Relaxed surfaces of DyLuIrAu (F-43m)

Miller indices refer to the conventional cell with roughly a = 6.9 Å. A slab's termination, or an adsorbate's site, needn't be the most stable one. Unless it was free, the lattice is the bulk crystal's, which may come from another functional.

A (110) slab (6 Au, 6 Dy, 6 Ir and 6 Lu atoms), relaxed in r2SCAN:
24
Lattice="4.8794 0 0 0 6.9005 0 0 0 27.5385" pbc="T T F"
Dy 0 0.054 7.6
Lu 0 3.425 7.7
Au 2.44 5.148 7.739
Ir 2.44 1.758 7.989
Ir 0 5.198 9.972
Au 0 1.692 10.07
Lu 2.44 6.89 10.101
Dy 2.44 3.457 10.152
Lu 0 3.45 12.539
Dy 0 6.886 12.515
Ir 2.44 1.725 12.606
Au 2.44 5.171 12.615
Au 0 1.721 14.924
Ir 0 5.176 14.933
Lu 2.44 -0.001 14.999
Dy 2.44 3.436 15.024
Dy 0 0.007 17.386
Lu 0 3.439 17.438
Au 2.44 5.142 17.469
Ir 2.44 1.748 17.567
Ir 0 5.208 19.55
Au 0 1.697 19.799
Lu 2.44 6.875 19.839
Dy 2.44 3.504 19.939

A (111) slab (4 Au, 4 Dy, 4 Ir and 4 Lu atoms), relaxed in r2SCAN with the first 6 atoms held:
16
Lattice="4.8794 0 0 -2.4397 4.2257 0 0 0 30.2801" pbc="T T F"
Lu 2.44 1.409 12.65
Ir 0 0 13.646
Dy 0 2.817 14.642
Au 2.44 1.409 15.638
Lu 0 0 16.634
Ir 0 2.817 17.63
Au 0 0 7.873
Lu 0 2.817 8.615
Ir 2.44 1.409 9.81
Dy 0 0 10.663
Au 0 2.817 11.588
Dy 2.44 1.409 18.619
Au 0 0 19.684
Lu 0 2.817 20.638
Ir 2.44 1.409 21.482
Dy 0 0 22.567

A (331) slab (7 Au, 7 Dy, 7 Ir and 7 Lu atoms), relaxed in r2SCAN with the first 10 atoms held:
28
Lattice="4.8794 0 0 2.4397 10.6344 0 0 0 26.0258" pbc="T T F"
Lu 2.44 0.56 11.232
Ir 2.44 9.515 11.628
Dy 4.879 7.836 12.023
Au 2.44 6.157 12.419
Lu 4.879 4.478 12.815
Ir 2.44 2.799 13.211
Dy 4.879 1.119 13.607
Au 4.879 10.075 14.002
Lu 2.44 8.396 14.398
Ir 4.879 6.716 14.794
Au 2.436 4.943 7.823
Lu 4.876 3.474 8.18
Dy 4.878 0.086 8.762
Ir 2.437 1.814 8.773
Au 4.878 8.968 9.347
Lu 2.438 7.228 9.603
Ir 4.878 5.572 10.214
Dy 2.439 3.929 10.512
Au 4.88 2.184 10.796
Dy 2.441 5.035 15.178
Au 4.881 3.379 15.604
Lu 2.441 1.664 15.903
Ir 4.881 0.047 16.22
Dy 4.881 9.035 16.844
Au 2.441 7.242 17.085
Ir 2.443 3.742 17.643
Lu 4.881 5.494 17.574
Dy 4.883 2.108 18.207

A (211) slab (8 Au, 8 Dy, 8 Ir and 8 Lu atoms), relaxed in r2SCAN with the first 16 atoms held:
32
Lattice="4.8794 0 0 0 11.952 0 0 0 25.1999" pbc="T T F"
Ir 0 0.996 10.487
Dy 0 3.984 10.487
Au 0 6.972 10.487
Lu 0 9.96 10.487
Dy 2.44 0 11.896
Au 2.44 2.988 11.896
Lu 2.44 5.976 11.896
Ir 2.44 8.964 11.896
Lu 0 1.992 13.304
Ir 0 4.98 13.304
Dy 0 7.968 13.304
Au 0 10.956 13.304
Ir 2.44 0.996 14.713
Dy 2.44 3.984 14.713
Au 2.44 6.972 14.713
Lu 2.44 9.96 14.713
Au 0 2.886 7.737
Dy 0 11.769 7.695
Lu 0 5.934 7.78
Ir 0 8.831 8.018
Lu 2.44 2.142 9.032
Dy 2.44 8.09 8.995
Au 2.44 11.2 9.084
Ir 2.44 5.108 9.216
Ir 0 8.813 15.974
Au 0 2.785 16.133
Lu 0 5.869 16.164
Dy 0 11.8 16.183
Ir 2.44 5.08 17.172
Lu 2.44 2.156 17.45
Dy 2.44 7.988 17.466
Au 2.44 11.077 17.486
